Relaxed surfaces of LaBiS3 (Pnma)

Miller indices refer to the conventional cell with roughly a = 11.2 Å, b = 4.1 Å, c = 11.1 Å. A slab's termination, or an adsorbate's site, needn't be the most stable one. Unless it was free, the lattice is the bulk crystal's, which may come from another functional.

A (100) slab (4 Bi, 4 La and 12 S atoms), relaxed in r2SCAN+rVV10:
20
Lattice="4.0972 0 0 0 11.108 0 0 0 26.0618" pbc="T T F"
S 1.024 2.033 7.711
Bi 3.073 0.52 8.441
S 3.073 5.03 8.91
S 1.024 9.547 9.687
La 1.024 3.7 10.21
La 3.073 7.452 10.267
S 3.073 1.459 10.821
S 1.024 6.214 11.684
Bi 1.024 10.644 12.139
S 3.073 8.94 12.781
S 1.024 3.386 13.281
Bi 3.073 5.09 13.923
S 3.073 0.66 14.378
S 1.024 7.013 15.241
La 1.024 1.898 15.794
La 3.073 9.254 15.852
S 3.073 3.993 16.375
S 1.024 10.584 17.152
Bi 1.024 6.074 17.621
S 3.073 7.587 18.351
